Relaxed structures: P-6m2 WC(11-20) on P-62m Pd2Si(11-21)

8 cells of WC(11-20) on 2 of Pd2Si(11-21), with [1-103] along [11-2-6]; the film is strained by −2.2% and −4.4% in the plane and +2.0% along its normal. The learned potential PET-MAD placed the film on the substrate, for up to three pairs of terminations. DFT then relaxed up to 6 Å on each side of the interface, with the rest of the substrate held and the rest of the film rigid, and the same atoms of each slab alone.

The interface (64 C, 60 Pd, 30 Si and 64 W atoms), relaxed in r2SCAN+rVV10:
218
Lattice="-6.1629 7.252 0 -8.5335 -7.252 0 0 0 35.84" pbc="T T F"
Pd -5.24 -2.48 6.634
Pd -4.055 4.772 6.634
Si -14.101 -0.698 6.653
Si -6.752 -0.698 6.653
Pd -8.043 -5.579 7.072
Pd -10.814 -4.555 7.13
Pd -9.072 -0.201 7.071
Pd -1.724 -0.201 7.071
Pd -6.857 1.673 7.072
Pd -9.629 2.697 7.13
Si -5.94 -4.566 7.566
Pd -7.85 -2.751 7.635
Si -10.414 -2.113 7.569
Si -3.066 -2.113 7.569
Pd -11.896 0.049 7.636
Pd -4.548 0.049 7.636
Si -4.755 2.686 7.566
Pd -6.665 4.501 7.635
Si -9.723 -5.84 8.827
Si -8.537 1.412 8.827
Pd -14.322 -0.437 9.05
Pd -6.973 -0.437 9.05
Pd -5.171 -2.568 9.417
Pd -3.986 4.684 9.417
Pd -9.809 -3.454 9.496
Pd -10.883 1.872 9.494
Pd -3.535 1.872 9.494
Pd -8.624 3.798 9.496
Pd -7.476 -5.038 9.812
Pd -9.7 -0.686 9.81
Pd -2.351 -0.686 9.81
Pd -6.29 2.214 9.812
Si -7.718 -2.45 10.118
Si -12.214 -0.028 10.117
Si -4.866 -0.028 10.117
Si -6.533 4.803 10.118
Pd -8.6 1.472 11.303
Pd -1.251 1.472 11.303
Si -10.195 3.35 11.274
Si -2.847 3.35 11.274
Pd -6.366 -3.446 11.828
Pd -11.454 -1.525 11.828
Pd -4.106 -1.525 11.828
Pd -6.808 -0.635 11.776
Pd -5.181 3.806 11.828
Pd -5.623 6.616 11.776
Pd -9.157 -3.191 12.229
Pd -11.274 1.256 12.217
Pd -3.927 1.291 12.224
Pd -7.944 4.147 12.247
Si -7.658 -5.384 12.335
Si -9.325 -0.55 12.324
Si -6.501 1.899 12.346
Si -1.981 -0.524 12.448
Si -13.061 -1.905 13.671
Si -5.669 -1.906 13.661
Pd -10.312 3.469 13.704
Pd -11.463 -3.743 13.79
Pd -9.591 -5.805 14.123
Pd -8.008 -1.466 14.083
Pd -5.841 0.499 14.122
Pd -13.111 0.472 14.152
Pd -8.62 1.265 14.212
Pd -6.832 5.842 14.334
Pd -3.435 -1.071 14.452
Pd -6.86 -3.972 14.638
Pd -10.776 -1.1 14.553
Pd -5.628 3.313 14.578
Si -3.635 1.43 14.696
Si -8.153 3.779 14.711
Si -9.312 -3.41 14.759
Si -10.999 1.389 14.812
Si -8.537 -6.973 16.037
Si -7.351 0.006 16.024
Pd -5.579 -1.757 16.122
Pd -13.107 -1.517 16.247
Pd -10.152 3.051 16.443
Pd -2.261 0.486 16.452
Pd -7.411 2.293 16.522
Pd -8.325 -2.102 16.669
Pd -5.032 0.944 16.664
Pd -12.573 1.177 16.805
Pd -3.413 3.209 16.79
Pd -8.218 5.016 16.831
Pd -9.018 -4.69 16.872
Si -10.774 -1.951 16.857
Pd -9.781 0.398 16.86
Si -6.389 -3.798 17.043
Si -5.865 4.032 17.105
Si -3.842 -0.805 17.72
W -8.524 -6.888 18.811
W -4.324 -3.319 18.933
W -12.046 -0.605 18.901
W -2.636 1.295 18.929
C -9.3 -4.995 18.985
W -6.907 -2.344 18.999
W -9.464 -1.448 19.016
C -5.042 -1.39 19.045
C -10.241 0.435 19.008
C -12.848 1.304 18.953
W -5.236 2.16 18.974
W -7.878 3.059 18.955
C -3.413 3.182 18.988
C -6 4.066 18.999
C -8.639 4.966 18.986
C -7.643 -0.461 19.112
C -13.67 -0.853 20.331
C -1.573 0.063 20.338
W -7.707 -4.663 20.367
W -10.321 -3.752 20.393
C -5.857 -3.586 20.425
C -8.452 -2.688 20.442
C -11.066 -1.77 20.42
W -3.45 -1.011 20.401
W -6.072 -0.109 20.427
W -8.666 0.795 20.414
C -4.198 0.976 20.403
W -11.275 1.685 20.386
C -6.813 1.883 20.417
C -9.435 2.78 20.4
W -4.394 4.417 20.397
W -7.007 5.326 20.365
W -8.542 -6.919 21.86
C -9.282 -4.931 21.873
W -4.279 -3.286 21.901
W -6.88 -2.381 21.913
W -9.493 -1.472 21.914
C -5.02 -1.303 21.899
W -12.103 -0.571 21.881
C -7.627 -0.39 21.913
C -10.245 0.512 21.891
W -2.612 1.249 21.882
C -12.851 1.414 21.872
W -5.226 2.161 21.901
W -7.835 3.072 21.9
C -3.359 3.235 21.886
C -5.975 4.149 21.878
C -8.579 5.054 21.877
W -7.714 -4.647 23.36
W -10.32 -3.738 23.365
C -5.852 -3.567 23.38
C -8.459 -2.663 23.382
C -11.068 -1.75 23.376
W -3.442 -1.011 23.367
C -13.675 -0.838 23.363
W -6.05 -0.104 23.376
C -1.579 0.068 23.361
W -8.661 0.802 23.372
C -4.185 0.973 23.372
W -11.271 1.702 23.364
C -6.8 1.881 23.378
C -9.409 2.785 23.377
W -4.395 4.427 23.364
W -7 5.337 23.36
W -8.541 -6.903 24.856
C -9.288 -4.919 24.855
W -4.274 -3.277 24.856
W -6.881 -2.371 24.856
W -9.489 -1.464 24.856
C -5.021 -1.293 24.855
W -12.096 -0.558 24.856
C -7.629 -0.386 24.855
C -10.236 0.52 24.855
W -2.614 1.255 24.856
C -12.844 1.427 24.855
W -5.222 2.162 24.856
W -7.829 3.068 24.856
C -3.362 3.24 24.855
C -5.969 4.146 24.855
C -8.577 5.053 24.855
W -7.712 -4.639 26.331
W -10.319 -3.732 26.331
C -5.853 -3.562 26.33
C -8.46 -2.655 26.33
C -11.067 -1.749 26.33
W -3.445 -1.013 26.331
C -13.675 -0.842 26.33
W -6.052 -0.106 26.331
C -1.586 0.064 26.33
W -8.66 0.8 26.331
C -4.193 0.971 26.33
W -11.267 1.707 26.331
C -6.801 1.877 26.33
C -9.408 2.784 26.33
W -4.393 4.426 26.331
W -7 5.333 26.331
W -8.543 -6.912 27.836
C -9.283 -4.923 27.826
W -4.276 -3.286 27.836
W -6.884 -2.379 27.836
W -9.491 -1.473 27.836
C -5.016 -1.297 27.826
W -12.099 -0.566 27.836
C -7.624 -0.39 27.826
C -10.231 0.516 27.826
W -2.617 1.247 27.836
C -12.839 1.423 27.826
W -5.224 2.153 27.836
W -7.832 3.06 27.836
C -3.357 3.236 27.826
C -5.965 4.142 27.826
C -8.572 5.049 27.826
W -7.682 -4.58 29.229
W -10.29 -3.674 29.229
C -5.885 -3.65 29.154
C -8.493 -2.744 29.154
C -11.1 -1.837 29.154
W -3.415 -0.954 29.229
C -13.708 -0.931 29.154
W -6.023 -0.048 29.229
C -1.619 -0.024 29.154
W -8.63 0.859 29.229
C -4.226 0.882 29.154
W -11.238 1.765 29.229
C -6.833 1.789 29.154
C -9.441 2.695 29.154
W -4.363 4.485 29.229
W -6.971 5.391 29.229

The strained slab of P-6m2 WC(11-20) alone (64 C and 64 W atoms), relaxed in r2SCAN+rVV10:
128
Lattice="-6.1629 7.252 0 -8.5335 -7.252 0 0 0 24" pbc="T T F"
W -8.499 -6.849 6.878
C -9.314 -5 6.915
W -4.232 -3.223 6.878
W -6.839 -2.317 6.878
W -9.447 -1.41 6.878
C -5.047 -1.374 6.915
W -12.054 -0.504 6.878
C -7.654 -0.468 6.915
C -10.262 0.439 6.915
C -12.869 1.345 6.915
W -2.573 1.309 6.878
W -5.18 2.216 6.878
W -7.787 3.122 6.878
C -3.387 3.158 6.915
C -5.995 4.065 6.915
C -8.602 4.971 6.915
W -7.702 -4.634 8.286
W -10.309 -3.728 8.286
C -5.839 -3.562 8.299
C -8.446 -2.656 8.299
C -11.054 -1.749 8.299
W -3.435 -1.008 8.286
C -13.661 -0.843 8.299
W -6.042 -0.102 8.286
C -1.572 0.064 8.299
W -8.65 0.805 8.286
C -4.179 0.971 8.299
W -11.257 1.711 8.286
C -6.787 1.877 8.299
C -9.394 2.783 8.299
W -4.383 4.431 8.286
W -6.99 5.337 8.286
W -8.529 -6.897 9.784
C -9.276 -4.911 9.777
W -4.262 -3.272 9.784
W -6.87 -2.365 9.784
W -9.477 -1.458 9.784
C -5.01 -1.285 9.777
W -12.084 -0.552 9.784
C -7.617 -0.379 9.777
C -10.224 0.528 9.777
W -2.603 1.261 9.784
C -12.832 1.434 9.777
W -5.21 2.167 9.784
W -7.818 3.074 9.784
C -3.35 3.247 9.777
C -5.958 4.154 9.777
C -8.565 5.06 9.777
W -7.698 -4.627 11.257
W -10.306 -3.721 11.257
C -5.838 -3.551 11.264
C -8.445 -2.644 11.264
C -11.053 -1.738 11.264
W -3.432 -1.001 11.257
C -13.66 -0.831 11.264
W -6.039 -0.095 11.257
C -1.571 0.075 11.264
W -8.646 0.812 11.257
C -4.179 0.982 11.264
W -11.254 1.718 11.257
C -6.786 1.888 11.264
C -9.394 2.795 11.264
W -4.38 4.438 11.257
W -6.987 5.344 11.257
W -8.527 -6.893 12.746
C -9.275 -4.908 12.745
W -4.261 -3.267 12.746
W -6.868 -2.36 12.746
W -9.476 -1.454 12.746
C -5.008 -1.282 12.745
W -12.083 -0.547 12.746
C -7.616 -0.376 12.745
C -10.223 0.531 12.745
W -2.601 1.266 12.746
C -12.831 1.437 12.745
W -5.209 2.172 12.746
W -7.816 3.079 12.746
C -3.349 3.25 12.745
C -5.956 4.157 12.745
C -8.564 5.063 12.745
W -7.698 -4.628 14.22
W -10.306 -3.722 14.22
C -5.839 -3.551 14.219
C -8.447 -2.645 14.219
C -11.054 -1.738 14.219
W -3.432 -1.002 14.22
C -13.662 -0.832 14.219
W -6.039 -0.096 14.22
C -1.573 0.075 14.219
W -8.647 0.811 14.22
C -4.18 0.981 14.219
W -11.254 1.717 14.22
C -6.787 1.888 14.219
C -9.395 2.794 14.219
W -4.38 4.437 14.22
W -6.987 5.343 14.22
W -8.53 -6.901 15.726
C -9.27 -4.912 15.716
W -4.263 -3.275 15.726
W -6.871 -2.369 15.726
W -9.478 -1.462 15.726
C -5.003 -1.286 15.716
W -12.086 -0.556 15.726
C -7.611 -0.38 15.716
C -10.218 0.527 15.716
W -2.604 1.257 15.726
C -12.826 1.433 15.716
W -5.211 2.164 15.726
W -7.819 3.07 15.726
C -3.344 3.246 15.716
C -5.951 4.153 15.716
C -8.559 5.059 15.716
C -5.872 -3.639 17.043
C -8.48 -2.733 17.043
C -11.087 -1.827 17.043
C -13.694 -0.92 17.043
C -1.605 -0.013 17.043
C -4.213 0.893 17.043
C -6.82 1.799 17.043
C -9.428 2.706 17.043
W -7.669 -4.569 17.118
W -10.276 -3.663 17.118
W -3.402 -0.944 17.118
W -6.01 -0.037 17.118
W -8.617 0.869 17.118
W -11.225 1.776 17.118
W -4.35 4.495 17.118
W -6.958 5.402 17.118
